Relaxed structures from a DFT study of AlH3(NMe3) adsorbed on bare C54-TiSi2(001)

They can include metastable forms and reference structures, such as a clean host or a free molecule. Learned potentials proposed many of the starting structures, and made any amorphous part.

A slab (1 Al, 3 C, 12 H, 1 N, 64 Si and 32 Ti atoms), relaxed in r2SCAN+rVV10 with the first 48 atoms held:
113
Lattice="12.5473 0 0 -1.763 12.492 0 0 0 27" pbc="T T F"
Si 4.962 0.254 5
Ti 2.242 0.781 5
Si 12.07 1.307 5
Si 9.447 1.816 5
Ti 6.727 2.342 5
Si 4.008 2.869 5
Si 1.384 3.377 5
Ti 11.212 3.904 5
Si 8.493 4.43 5
Si 5.869 4.939 5
Ti 3.15 5.465 5
Si 0.43 5.992 5
Si 10.354 6.5 5
Ti 7.635 7.027 5
Si 4.915 7.553 5
Si 2.292 8.062 5
Ti -0.428 8.588 5
Si 9.4 9.115 5
Si 6.776 9.623 5
Ti 4.057 10.15 5
Si 1.337 10.676 5
Si -1.286 11.184 5
Ti 8.542 11.711 5
Si 5.822 12.238 5
Ti 0 0 7.127
Si 9.828 0.527 7.127
Si 7.204 1.035 7.127
Ti 4.485 1.562 7.127
Si 1.765 2.088 7.127
Si 11.689 2.596 7.127
Ti 8.97 3.123 7.127
Si 6.25 3.65 7.127
Si 3.627 4.158 7.127
Ti 0.907 4.684 7.127
Si 10.735 5.211 7.127
Si 8.112 5.719 7.127
Ti 5.392 6.246 7.127
Si 2.673 6.773 7.127
Si 0.049 7.281 7.127
Ti 9.877 7.808 7.127
Si 7.157 8.334 7.127
Si 4.534 8.842 7.127
Ti 1.815 9.369 7.127
Si -0.905 9.896 7.127
Si 9.019 10.404 7.127
Ti 6.299 10.931 7.127
Si 3.58 11.457 7.127
Si 0.956 11.965 7.127
Ti 6.267 0.011 9.239
Ti 2.691 3.126 9.244
Ti -0.876 6.244 9.246
Ti 8.093 9.361 9.243
Si 9.868 11.444 9.249
Si 3.538 0.59 9.282
Si 0.901 1.085 9.254
Ti 10.766 1.564 9.329
Si 8.069 2.023 9.288
Si 5.432 2.55 9.28
Si -0.039 3.697 9.284
Si 9.874 4.18 9.261
Si 4.491 5.187 9.26
Si 1.853 5.671 9.285
Si 8.931 6.819 9.279
Si 6.295 7.343 9.287
Ti 3.594 7.809 9.338
Si 0.914 8.285 9.253
Si 10.822 8.778 9.28
Si 5.367 9.929 9.325
Si 2.726 10.419 9.253
Si 7.23 11.932 9.331
Ti 7.182 4.682 9.375
Ti 0.024 10.932 9.35
Ti 10.503 10.148 11.349
Si 11.286 0.074 11.372
Si 5.686 1.237 11.412
Ti 0.379 2.409 11.387
Si 7.741 3.139 11.41
Si 10.265 3.079 11.397
Ti 5.024 3.867 11.383
Ti 9.338 5.5 11.38
Si 6.62 6.22 11.41
Si 4.099 6.284 11.393
Ti 1.433 6.961 11.384
Si 8.68 8.137 11.414
Si 3.058 9.306 11.384
Si 0.56 9.373 11.392
Si 7.853 10.556 11.436
Si 4.738 11.291 11.411
Ti 2.091 11.719 11.365
Si -0.525 12.485 11.392
Ti 8.512 0.635 11.542
Si 3.12 1.933 11.463
Si 2.306 4.292 11.475
Si -0.492 5.075 11.473
Si 11.239 7.433 11.47
Ti 5.878 8.73 11.532
H 8.598 0.103 13.348
H 5.807 9.221 13.315
Al 6.174 10.953 13.545
H 9.261 9.996 14.037
H 9.178 11.751 14.325
H 4.966 11.185 14.582
C 8.997 10.769 14.763
H 7.591 8.543 14.901
N 7.567 10.638 15.103
H 9.173 0.15 15.73
C 7.321 9.288 15.65
H 9.609 10.647 15.663
H 6.262 9.186 15.885
C 7.252 11.646 16.141
H 6.208 11.546 16.431
H 7.918 9.136 16.556
H 7.903 11.498 17.009

A slab (1 Al, 3 C, 12 H, 1 N, 64 Si and 32 Ti atoms), relaxed in r2SCAN+rVV10 with the first 48 atoms held:
113
Lattice="12.5473 0 0 -1.763 12.492 0 0 0 27" pbc="T T F"
Si 4.962 0.254 5
Ti 2.242 0.781 5
Si 12.07 1.307 5
Si 9.447 1.816 5
Ti 6.727 2.342 5
Si 4.008 2.869 5
Si 1.384 3.377 5
Ti 11.212 3.904 5
Si 8.493 4.43 5
Si 5.869 4.939 5
Ti 3.15 5.465 5
Si 0.43 5.992 5
Si 10.354 6.5 5
Ti 7.635 7.027 5
Si 4.915 7.553 5
Si 2.292 8.062 5
Ti -0.428 8.588 5
Si 9.4 9.115 5
Si 6.776 9.623 5
Ti 4.057 10.15 5
Si 1.337 10.676 5
Si -1.286 11.184 5
Ti 8.542 11.711 5
Si 5.822 12.238 5
Ti 0 0 7.127
Si 9.828 0.527 7.127
Si 7.204 1.035 7.127
Ti 4.485 1.562 7.127
Si 1.765 2.088 7.127
Si 11.689 2.596 7.127
Ti 8.97 3.123 7.127
Si 6.25 3.65 7.127
Si 3.627 4.158 7.127
Ti 0.907 4.684 7.127
Si 10.735 5.211 7.127
Si 8.112 5.719 7.127
Ti 5.392 6.246 7.127
Si 2.673 6.773 7.127
Si 0.049 7.281 7.127
Ti 9.877 7.808 7.127
Si 7.157 8.334 7.127
Si 4.534 8.842 7.127
Ti 1.815 9.369 7.127
Si -0.905 9.896 7.127
Si 9.019 10.404 7.127
Ti 6.299 10.931 7.127
Si 3.58 11.457 7.127
Si 0.956 11.965 7.127
Ti 2.682 3.133 9.242
Ti -0.88 6.246 9.239
Si 0.911 8.275 9.25
Si 3.536 0.596 9.274
Si 0.89 1.095 9.256
Ti 10.752 1.576 9.32
Si 8.063 2.058 9.28
Si 5.421 2.567 9.271
Si -0.048 3.707 9.28
Si 9.875 4.195 9.257
Si 4.472 5.19 9.257
Si 1.854 5.674 9.28
Si 8.93 6.822 9.278
Si 6.307 7.32 9.283
Ti 3.598 7.797 9.309
Si 10.82 8.781 9.284
Ti 8.091 9.361 9.262
Si 5.376 9.894 9.275
Si 2.724 10.393 9.274
Ti 0.024 10.937 9.336
Si 9.873 11.461 9.264
Si 7.226 11.917 9.337
Ti 4.505 12.486 9.34
Ti 7.173 4.697 9.35
Ti 2.005 11.694 11.337
Si 1.206 0.005 11.4
Si 11.284 0.108 11.406
Si 5.591 1.335 11.383
Ti 0.359 2.426 11.389
Si 10.235 3.073 11.386
Si 7.717 3.198 11.397
Ti 4.994 3.889 11.387
Ti 9.348 5.512 11.383
Si 6.632 6.189 11.413
Si 4.115 6.328 11.375
Ti 1.432 6.948 11.39
Si 8.703 8.136 11.425
Si 3.003 9.204 11.417
Si 0.546 9.36 11.398
Ti 10.548 10.165 11.358
Ti 8.613 0.758 11.456
Si 3.051 1.937 11.47
Si 2.288 4.306 11.461
Si -0.502 5.066 11.458
Si 11.271 7.429 11.466
Ti 5.827 8.693 11.463
Si 7.967 10.534 11.473
Si 4.537 11.092 11.494
H 4.486 11.444 13.098
H 8.316 0.107 13.249
Al 6.293 10.876 13.215
H 5.703 9.241 13.316
H 8.958 11.171 14.616
H 7.957 8.979 14.874
H 9.773 0.134 14.954
N 6.948 10.809 15.134
C 8.195 11.601 15.266
H 6.308 8.83 15.494
C 7.223 9.415 15.553
H 5.704 12.419 15.678
H 4.984 10.809 15.902
C 5.898 11.396 15.998
H 8.534 11.577 16.306
H 7.608 9.412 16.576
H 6.227 11.392 17.041

A slab (1 Al, 3 C, 12 H, 1 N, 64 Si and 32 Ti atoms), relaxed in r2SCAN+rVV10 with the first 48 atoms held:
113
Lattice="12.5473 0 0 -1.763 12.492 0 0 0 27" pbc="T T F"
Si 4.962 0.254 5
Ti 2.242 0.781 5
Si 12.07 1.307 5
Si 9.447 1.816 5
Ti 6.727 2.342 5
Si 4.008 2.869 5
Si 1.384 3.377 5
Ti 11.212 3.904 5
Si 8.493 4.43 5
Si 5.869 4.939 5
Ti 3.15 5.465 5
Si 0.43 5.992 5
Si 10.354 6.5 5
Ti 7.635 7.027 5
Si 4.915 7.553 5
Si 2.292 8.062 5
Ti -0.428 8.588 5
Si 9.4 9.115 5
Si 6.776 9.623 5
Ti 4.057 10.15 5
Si 1.337 10.676 5
Si -1.286 11.184 5
Ti 8.542 11.711 5
Si 5.822 12.238 5
Ti 0 0 7.127
Si 9.828 0.527 7.127
Si 7.204 1.035 7.127
Ti 4.485 1.562 7.127
Si 1.765 2.088 7.127
Si 11.689 2.596 7.127
Ti 8.97 3.123 7.127
Si 6.25 3.65 7.127
Si 3.627 4.158 7.127
Ti 0.907 4.684 7.127
Si 10.735 5.211 7.127
Si 8.112 5.719 7.127
Ti 5.392 6.246 7.127
Si 2.673 6.773 7.127
Si 0.049 7.281 7.127
Ti 9.877 7.808 7.127
Si 7.157 8.334 7.127
Si 4.534 8.842 7.127
Ti 1.815 9.369 7.127
Si -0.905 9.896 7.127
Si 9.019 10.404 7.127
Ti 6.299 10.931 7.127
Si 3.58 11.457 7.127
Si 0.956 11.965 7.127
Ti 6.264 0.004 9.241
Si 8.061 2.052 9.247
Si 6.299 7.321 9.248
Ti 8.099 9.362 9.242
Si 3.542 0.586 9.293
Si 0.913 1.075 9.265
Ti 10.763 1.559 9.319
Si 5.439 2.575 9.334
Ti 2.692 3.127 9.251
Si -0.053 3.702 9.294
Si 9.878 4.191 9.302
Ti 7.182 4.682 9.276
Si 4.488 5.175 9.303
Si 1.868 5.665 9.294
Ti -0.876 6.241 9.252
Si 8.925 6.791 9.342
Ti 3.601 7.808 9.327
Si 0.901 8.296 9.264
Si 10.818 8.78 9.295
Si 5.355 9.95 9.28
Si 2.718 10.436 9.261
Si 9.88 11.427 9.264
Si 7.245 11.913 9.277
Ti 0.025 10.931 9.358
Si 7.699 3.198 11.343
Si 11.273 0.068 11.396
Ti 8.603 0.732 11.375
Ti 0.384 2.399 11.404
Si 10.224 2.983 11.396
Si 6.675 6.181 11.351
Si 4.152 6.368 11.406
Ti 1.429 6.972 11.4
Ti 5.757 8.642 11.382
Si 3.079 9.312 11.388
Si 0.564 9.405 11.393
Ti 10.396 10.097 11.384
Si 7.663 10.575 11.437
Si 4.937 11.293 11.442
Ti 2.195 11.762 11.381
Si -0.522 12.455 11.395
Si 5.896 1.168 11.479
Si 3.191 1.944 11.469
Si 2.314 4.337 11.458
Si -0.494 5.034 11.461
Si 11.152 7.426 11.463
Si 8.452 8.202 11.491
Ti 5.135 3.918 11.556
Ti 9.225 5.423 11.568
H 5.589 4.061 13.376
H 8.845 5.198 13.393
Al 7.11 4.924 13.613
H 7.334 1.812 14.188
H 8.995 2.456 14.232
H 6.664 6.152 14.546
C 8.074 2.325 14.804
N 7.555 3.651 15.194
H 5.58 2.939 15.381
H 9.486 4.445 15.474
H 8.281 1.723 15.696
C 6.316 3.469 15.983
C 8.562 4.332 16.038
H 5.919 4.447 16.25
H 8.189 5.318 16.312
H 6.536 2.895 16.889
H 8.748 3.741 16.941

A slab (1 Al, 3 C, 12 H, 1 N, 64 Si and 32 Ti atoms), relaxed in r2SCAN+rVV10 with the first 48 atoms held:
113
Lattice="12.5473 0 0 -1.763 12.492 0 0 0 27" pbc="T T F"
Si 4.962 0.254 5
Ti 2.242 0.781 5
Si 12.07 1.307 5
Si 9.447 1.816 5
Ti 6.727 2.342 5
Si 4.008 2.869 5
Si 1.384 3.377 5
Ti 11.212 3.904 5
Si 8.493 4.43 5
Si 5.869 4.939 5
Ti 3.15 5.465 5
Si 0.43 5.992 5
Si 10.354 6.5 5
Ti 7.635 7.027 5
Si 4.915 7.553 5
Si 2.292 8.062 5
Ti -0.428 8.588 5
Si 9.4 9.115 5
Si 6.776 9.623 5
Ti 4.057 10.15 5
Si 1.337 10.676 5
Si -1.286 11.184 5
Ti 8.542 11.711 5
Si 5.822 12.238 5
Ti 0 0 7.127
Si 9.828 0.527 7.127
Si 7.204 1.035 7.127
Ti 4.485 1.562 7.127
Si 1.765 2.088 7.127
Si 11.689 2.596 7.127
Ti 8.97 3.123 7.127
Si 6.25 3.65 7.127
Si 3.627 4.158 7.127
Ti 0.907 4.684 7.127
Si 10.735 5.211 7.127
Si 8.112 5.719 7.127
Ti 5.392 6.246 7.127
Si 2.673 6.773 7.127
Si 0.049 7.281 7.127
Ti 9.877 7.808 7.127
Si 7.157 8.334 7.127
Si 4.534 8.842 7.127
Ti 1.815 9.369 7.127
Si -0.905 9.896 7.127
Si 9.019 10.404 7.127
Ti 6.299 10.931 7.127
Si 3.58 11.457 7.127
Si 0.956 11.965 7.127
Ti 2.682 3.133 9.242
Ti -0.879 6.246 9.239
Si 0.911 8.275 9.25
Si 3.536 0.595 9.274
Si 0.89 1.095 9.256
Ti 10.752 1.576 9.32
Si 8.063 2.058 9.28
Si 5.422 2.567 9.271
Si -0.048 3.707 9.28
Si 9.875 4.195 9.257
Si 4.472 5.191 9.257
Si 1.854 5.674 9.28
Si 8.93 6.822 9.278
Si 6.307 7.32 9.283
Ti 3.598 7.797 9.309
Si 10.821 8.781 9.284
Ti 8.092 9.361 9.262
Si 5.376 9.894 9.275
Si 2.724 10.393 9.274
Ti 0.024 10.937 9.336
Si 9.873 11.461 9.264
Si 7.226 11.917 9.337
Ti 4.505 12.486 9.34
Ti 7.173 4.698 9.35
Ti 2.005 11.694 11.337
Si 1.206 0.005 11.4
Si 11.284 0.108 11.406
Si 5.591 1.335 11.382
Ti 0.359 2.426 11.389
Si 10.235 3.072 11.386
Si 7.718 3.198 11.397
Ti 4.994 3.889 11.387
Ti 9.348 5.512 11.383
Si 6.632 6.189 11.413
Si 4.115 6.329 11.375
Ti 1.432 6.948 11.39
Si 8.704 8.135 11.426
Si 3.003 9.204 11.417
Si 0.546 9.361 11.398
Ti 10.548 10.166 11.358
Ti 8.613 0.758 11.455
Si 3.051 1.937 11.47
Si 2.289 4.306 11.461
Si -0.502 5.066 11.458
Si 11.272 7.429 11.466
Ti 5.827 8.694 11.464
Si 7.968 10.534 11.475
Si 4.538 11.092 11.493
H 4.484 11.445 13.098
H 8.317 0.109 13.248
Al 6.291 10.877 13.216
H 5.705 9.24 13.316
H 8.955 11.116 14.632
H 9.807 0.113 14.926
H 7.89 8.96 14.919
N 6.932 10.822 15.14
C 8.199 11.582 15.264
H 6.235 8.87 15.535
C 7.166 9.429 15.586
H 5.731 12.476 15.648
H 4.965 10.893 15.899
C 5.895 11.454 15.988
H 8.528 11.575 16.308
H 7.548 9.435 16.611
H 6.219 11.461 17.033

A slab (1 Al, 3 C, 12 H, 1 N, 64 Si and 32 Ti atoms), relaxed in rev-vdW-DF2 with the first 48 atoms held:
113
Lattice="12.6175 0 0 -1.7729 12.5619 0 0 0 27.1512" pbc="T T F"
Si 4.99 0.255 5.028
Ti 2.255 0.785 5.028
Si 12.138 1.314 5.028
Si 9.5 1.826 5.028
Ti 6.765 2.355 5.028
Si 4.03 2.885 5.028
Si 1.392 3.396 5.028
Ti 11.275 3.926 5.028
Si 8.541 4.455 5.028
Si 5.902 4.967 5.028
Ti 3.168 5.496 5.028
Si 0.432 6.026 5.028
Si 10.412 6.536 5.028
Ti 7.678 7.066 5.028
Si 4.942 7.595 5.028
Si 2.305 8.107 5.028
Ti -0.43 8.636 5.028
Si 9.453 9.166 5.028
Si 6.814 9.677 5.028
Ti 4.08 10.207 5.028
Si 1.344 10.736 5.028
Si -1.293 11.247 5.028
Ti 8.59 11.777 5.028
Si 5.855 12.306 5.028
Ti 0 0 7.167
Si 9.883 0.53 7.167
Si 7.244 1.041 7.167
Ti 4.51 1.571 7.167
Si 1.775 2.1 7.167
Si 11.755 2.611 7.167
Ti 9.02 3.141 7.167
Si 6.285 3.67 7.167
Si 3.647 4.181 7.167
Ti 0.912 4.71 7.167
Si 10.795 5.24 7.167
Si 8.157 5.751 7.167
Ti 5.422 6.281 7.167
Si 2.688 6.811 7.167
Si 0.049 7.322 7.167
Ti 9.932 7.852 7.167
Si 7.197 8.381 7.167
Si 4.559 8.892 7.167
Ti 1.825 9.421 7.167
Si -0.91 9.951 7.167
Si 9.069 10.462 7.167
Ti 6.334 10.992 7.167
Si 3.6 11.521 7.167
Si 0.961 12.032 7.167
Ti 6.297 0.015 9.289
Si 3.562 0.59 9.328
Si 0.904 1.083 9.307
Si 8.117 2.041 9.341
Si 5.454 2.571 9.332
Ti 2.707 3.145 9.298
Si -0.033 3.715 9.335
Si 9.926 4.194 9.315
Si 4.518 5.226 9.314
Si 1.858 5.706 9.335
Ti -0.882 6.278 9.299
Si 8.989 6.851 9.331
Si 6.327 7.378 9.341
Si 0.92 8.34 9.306
Si 10.878 8.831 9.327
Ti 8.143 9.41 9.291
Si 2.733 10.471 9.305
Si 9.93 11.515 9.302
Ti 10.826 1.57 9.372
Ti 7.222 4.709 9.418
Ti 3.613 7.855 9.382
Si 5.409 9.981 9.374
Ti 0.023 10.994 9.398
Si 7.258 12.001 9.38
Si 11.333 0.089 11.444
Ti 0.383 2.41 11.443
Ti 5.042 3.901 11.438
Ti 9.401 5.518 11.435
Ti 1.44 7.013 11.439
Ti 10.541 10.201 11.4
Ti 2.12 11.789 11.415
Si 5.733 1.264 11.482
Si 3.145 1.932 11.526
Si 10.318 3.063 11.463
Si 7.769 3.173 11.476
Si 2.291 4.326 11.536
Si -0.468 5.094 11.534
Si 6.674 6.24 11.477
Si 4.126 6.351 11.459
Si 11.294 7.485 11.535
Si 8.711 8.165 11.482
Si 3.089 9.347 11.455
Si 0.56 9.449 11.456
Si 7.87 10.624 11.481
Si 4.787 11.347 11.457
Si -0.527 12.53 11.456
Ti 8.554 0.645 11.596
Ti 5.917 8.775 11.588
H 8.646 0.097 13.405
H 5.853 9.275 13.383
Al 6.194 11.018 13.613
H 9.24 9.896 14.107
H 9.28 11.674 14.337
H 4.988 11.264 14.659
C 9.039 10.714 14.815
H 7.488 8.584 15.078
N 7.606 10.694 15.184
H 9.374 0.181 15.713
H 9.666 10.583 15.714
C 7.277 9.385 15.798
H 6.209 9.365 16.051
C 7.363 11.775 16.173
H 6.306 11.768 16.462
H 7.878 9.233 16.711
H 8 11.62 17.061

A slab (1 Al, 3 C, 12 H, 1 N, 64 Si and 32 Ti atoms), relaxed in vdW-DF2 with the first 48 atoms held:
113
Lattice="12.8861 0 0 -1.8106 12.8293 0 0 0 27.729" pbc="T T F"
Si 5.096 0.261 5.135
Ti 2.303 0.802 5.135
Si 12.396 1.342 5.135
Si 9.702 1.865 5.135
Ti 6.909 2.405 5.135
Si 4.116 2.946 5.135
Si 1.421 3.468 5.135
Ti 11.515 4.009 5.135
Si 8.722 4.55 5.135
Si 6.028 5.072 5.135
Ti 3.235 5.613 5.135
Si 0.442 6.154 5.135
Si 10.634 6.676 5.135
Ti 7.841 7.217 5.135
Si 5.048 7.757 5.135
Si 2.354 8.28 5.135
Ti -0.44 8.82 5.135
Si 9.654 9.361 5.135
Si 6.959 9.883 5.135
Ti 4.166 10.424 5.135
Si 1.373 10.964 5.135
Si -1.321 11.486 5.135
Ti 8.773 12.027 5.135
Si 5.979 12.568 5.135
Ti 0 0 7.319
Si 10.093 0.541 7.319
Si 7.399 1.063 7.319
Ti 4.606 1.604 7.319
Si 1.813 2.144 7.319
Si 12.005 2.666 7.319
Ti 9.212 3.207 7.319
Si 6.419 3.749 7.319
Si 3.725 4.27 7.319
Ti 0.931 4.811 7.319
Si 11.025 5.352 7.319
Si 8.331 5.873 7.319
Ti 5.538 6.415 7.319
Si 2.745 6.956 7.319
Si 0.05 7.478 7.319
Ti 10.144 8.019 7.319
Si 7.35 8.559 7.319
Si 4.656 9.081 7.319
Ti 1.864 9.622 7.319
Si -0.929 10.163 7.319
Si 9.262 10.685 7.319
Ti 6.469 11.226 7.319
Si 3.677 11.766 7.319
Si 0.982 12.288 7.319
Ti 6.438 0.02 9.489
Si 3.643 0.612 9.499
Si 1.006 1.018 9.495
Ti 11.072 1.603 9.511
Si 5.563 2.641 9.471
Si 0.12 3.712 9.495
Si 10.055 4.277 9.484
Si 4.7 5.347 9.484
Si 1.744 5.91 9.495
Si 9.182 6.983 9.473
Ti 3.675 8.021 9.513
Si 0.859 8.603 9.493
Si 11.106 9.01 9.495
Ti 8.318 9.603 9.479
Si 5.573 10.164 9.537
Si 2.792 10.638 9.478
Si 10.142 11.816 9.477
Si 7.37 12.285 9.528
Si 8.358 2.123 9.602
Ti 2.785 3.227 9.625
Ti 7.377 4.811 9.609
Ti 11.966 6.394 9.624
Si 6.395 7.501 9.606
Ti 0.024 11.227 9.558
Si 11.488 3.886 11.4
Si 3.268 5.742 11.4
Ti 10.637 10.431 11.518
Ti 2.283 12.017 11.529
Si 11.479 0.159 11.65
Si 6.139 1.583 11.615
Ti 0.605 2.338 11.622
Ti 5.205 4.001 11.622
Ti 9.548 5.626 11.62
Ti 1.261 7.283 11.623
Si 8.627 8.056 11.624
Si 8.013 11.014 11.579
Si 4.902 11.435 11.583
Si 3.254 9.467 11.653
Si 0.762 9.824 11.713
Si -0.733 12.62 11.728
Ti 8.611 0.558 11.815
Si 3.677 1.729 11.829
Si 8.22 3.242 11.781
Si 6.537 6.383 11.782
Si 11.087 7.898 11.825
Ti 6.159 9.069 11.828
Si 2.647 3.691 12.571
Si -0.785 5.935 12.582
H 8.63 0.033 13.654
H 6.166 9.61 13.666
Al 6.116 11.312 13.942
H 8.949 9.869 14.623
H 9.286 11.617 14.605
H 4.841 11.541 14.873
C 8.908 10.79 15.206
N 7.484 11.068 15.594
H 9.64 0.327 15.807
H 7.02 9.009 15.855
H 9.53 10.679 16.101
C 6.975 9.929 16.434
C 7.438 12.335 16.404
H 5.941 10.127 16.712
H 6.404 12.548 16.673
H 7.587 9.825 17.336
H 8.039 12.222 17.312

A slab (1 Al, 3 C, 12 H, 1 N, 64 Si and 32 Ti atoms), relaxed in optB88-vdW with the first 48 atoms held:
113
Lattice="12.6778 0 0 -1.7814 12.6219 0 0 0 27.2808" pbc="T T F"
Si 5.014 0.257 5.052
Ti 2.265 0.789 5.052
Si 12.195 1.321 5.052
Si 9.545 1.835 5.052
Ti 6.797 2.366 5.052
Si 4.05 2.899 5.052
Si 1.398 3.412 5.052
Ti 11.329 3.945 5.052
Si 8.581 4.476 5.052
Si 5.93 4.99 5.052
Ti 3.183 5.522 5.052
Si 0.434 6.054 5.052
Si 10.462 6.568 5.052
Ti 7.714 7.1 5.052
Si 4.966 7.632 5.052
Si 2.316 8.146 5.052
Ti -0.433 8.677 5.052
Si 9.498 9.21 5.052
Si 6.847 9.723 5.052
Ti 4.099 10.256 5.052
Si 1.351 10.787 5.052
Si -1.299 11.3 5.052
Ti 8.631 11.833 5.052
Si 5.883 12.365 5.052
Ti 0 0 7.201
Si 9.93 0.532 7.201
Si 7.279 1.046 7.201
Ti 4.532 1.578 7.201
Si 1.783 2.11 7.201
Si 11.811 2.623 7.201
Ti 9.063 3.156 7.201
Si 6.315 3.688 7.201
Si 3.665 4.201 7.201
Ti 0.916 4.733 7.201
Si 10.847 5.265 7.201
Si 8.196 5.779 7.201
Ti 5.448 6.311 7.201
Si 2.701 6.843 7.201
Si 0.049 7.357 7.201
Ti 9.98 7.889 7.201
Si 7.231 8.421 7.201
Si 4.581 8.934 7.201
Ti 1.834 9.466 7.201
Si -0.914 9.999 7.201
Si 9.113 10.512 7.201
Ti 6.364 11.045 7.201
Si 3.617 11.576 7.201
Si 0.966 12.089 7.201
Ti 6.344 0.003 9.324
Si 3.597 0.575 9.334
Si 0.943 1.033 9.337
Si 9.865 4.256 9.315
Si 4.649 5.21 9.314
Si 0.89 8.433 9.336
Si 10.912 8.891 9.332
Ti 8.167 9.466 9.32
Si 2.754 10.489 9.333
Si 9.971 11.602 9.328
Ti 10.883 1.583 9.394
Si 8.181 2.068 9.421
Si 5.515 2.562 9.356
Si 0.103 3.664 9.361
Si 1.73 5.804 9.361
Si 8.993 6.905 9.356
Si 6.332 7.399 9.419
Ti 3.625 7.887 9.4
Si 5.45 10.006 9.401
Ti 0.025 11.046 9.394
Si 7.278 12.08 9.404
Ti 2.739 3.177 9.461
Ti 7.256 4.733 9.465
Ti 11.772 6.29 9.464
Si 11.144 3.702 11.243
Si 3.377 5.771 11.245
Ti 10.504 10.27 11.39
Ti 2.212 11.823 11.403
Si 11.332 0.12 11.468
Si 5.935 1.361 11.494
Si 3.449 1.704 11.549
Ti 0.552 2.316 11.469
Si 8.124 3.238 11.54
Ti 5.112 3.874 11.482
Ti 9.401 5.594 11.479
Si 6.377 6.225 11.536
Ti 1.287 7.152 11.47
Si 8.586 8.12 11.498
Si 3.161 9.355 11.48
Si 0.608 9.628 11.477
Si 7.876 10.75 11.466
Si 4.833 11.33 11.454
Si -0.573 12.457 11.48
Si 11.065 7.773 11.553
Ti 8.502 0.59 11.653
Ti 6.028 8.874 11.651
Si 2.538 3.748 12.259
Si -0.708 5.729 12.265
H 5.938 9.363 13.445
H 8.637 0.069 13.46
Al 6.174 11.085 13.689
H 9.168 9.863 14.15
H 9.292 11.64 14.325
H 4.959 11.323 14.714
C 9.02 10.709 14.833
H 7.391 8.658 15.223
N 7.593 10.765 15.237
H 9.469 0.207 15.697
H 9.661 10.575 15.718
C 7.226 9.492 15.912
H 6.167 9.524 16.185
C 7.417 11.892 16.193
H 6.368 11.94 16.498
H 7.839 9.353 16.814
H 8.059 11.742 17.073

The free adsorbate (1 Al, 3 C, 12 H and 1 N atoms), relaxed in optB88-vdW:
17
pbc="F F F"
Al -0.274 -1.813 -0.621
H -1.731 -1.662 -1.269
H -0.173 -2.595 0.775
H 0.968 -1.948 -1.625
C 1.346 0.216 0.698
N 0.018 0.122 0.041
C -1.048 0.47 1.012
C -0.036 1.048 -1.117
H 1.379 -0.484 1.537
H 2.121 -0.056 -0.023
H 1.523 1.239 1.062
H -1.008 -0.229 1.852
H -0.914 1.498 1.379
H -2.021 0.38 0.521
H 0.119 2.086 -0.788
H 0.743 0.771 -1.833
H -1.012 0.958 -1.601

A slab (64 Si and 32 Ti atoms), relaxed in vdW-DF2 with the first 48 atoms held:
96
Lattice="12.8861 0 0 -1.8106 12.8293 0 0 0 27.729" pbc="T T F"
Si 5.096 0.261 5.135
Ti 2.303 0.802 5.135
Si 12.396 1.342 5.135
Si 9.702 1.865 5.135
Ti 6.909 2.405 5.135
Si 4.116 2.946 5.135
Si 1.421 3.468 5.135
Ti 11.515 4.009 5.135
Si 8.722 4.55 5.135
Si 6.028 5.072 5.135
Ti 3.235 5.613 5.135
Si 0.442 6.154 5.135
Si 10.634 6.676 5.135
Ti 7.841 7.217 5.135
Si 5.048 7.757 5.135
Si 2.354 8.28 5.135
Ti -0.44 8.82 5.135
Si 9.654 9.361 5.135
Si 6.959 9.883 5.135
Ti 4.166 10.424 5.135
Si 1.373 10.964 5.135
Si -1.321 11.486 5.135
Ti 8.773 12.027 5.135
Si 5.979 12.568 5.135
Ti 0 0 7.319
Si 10.093 0.541 7.319
Si 7.399 1.063 7.319
Ti 4.606 1.604 7.319
Si 1.813 2.144 7.319
Si 12.005 2.666 7.319
Ti 9.212 3.207 7.319
Si 6.419 3.749 7.319
Si 3.725 4.27 7.319
Ti 0.931 4.811 7.319
Si 11.025 5.352 7.319
Si 8.331 5.873 7.319
Ti 5.538 6.415 7.319
Si 2.745 6.956 7.319
Si 0.05 7.478 7.319
Ti 10.144 8.019 7.319
Si 7.35 8.559 7.319
Si 4.656 9.081 7.319
Ti 1.864 9.622 7.319
Si -0.929 10.163 7.319
Si 9.262 10.685 7.319
Ti 6.469 11.226 7.319
Si 3.677 11.766 7.319
Si 0.982 12.288 7.319
Ti 6.45 0.014 9.53
Si 3.626 0.596 9.542
Si 1.027 0.983 9.506
Ti 11.046 1.609 9.514
Si 5.537 2.667 9.462
Si 0.126 3.702 9.498
Si 10.079 4.281 9.475
Si 4.67 5.341 9.475
Si 1.737 5.92 9.498
Si 9.213 6.956 9.461
Ti 3.703 8.014 9.514
Si 0.837 8.639 9.506
Si 11.123 9.026 9.542
Ti 8.299 9.609 9.531
Si 5.567 10.167 9.478
Si 2.805 10.636 9.495
Si 10.133 11.816 9.495
Si 7.371 12.285 9.478
Si 8.33 2.208 9.556
Ti 2.779 3.223 9.628
Ti 7.375 4.811 9.575
Ti 11.971 6.399 9.628
Si 6.42 7.415 9.555
Ti 0.026 11.226 9.563
Si 11.527 3.883 11.394
Si 3.222 5.74 11.394
Ti 8.642 0.727 11.611
Si 6.102 1.644 11.613
Ti 0.603 2.289 11.628
Ti 5.14 4.009 11.615
Ti 9.609 5.613 11.615
Ti 1.26 7.333 11.628
Si 8.647 7.978 11.613
Ti 6.107 8.896 11.611
Ti 10.403 10.398 11.56
Si 7.763 11.092 11.628
Si 5.174 11.36 11.628
Ti 2.534 12.054 11.56
Si 11.342 0.191 11.666
Si 8.13 3.325 11.745
Si 6.62 6.298 11.745
Si 3.407 9.432 11.665
Si 0.983 9.931 11.777
Si -0.93 12.52 11.776
Si 3.636 1.697 11.882
Si 11.113 7.926 11.882
Si 2.61 3.67 12.565
Si -0.747 5.952 12.565
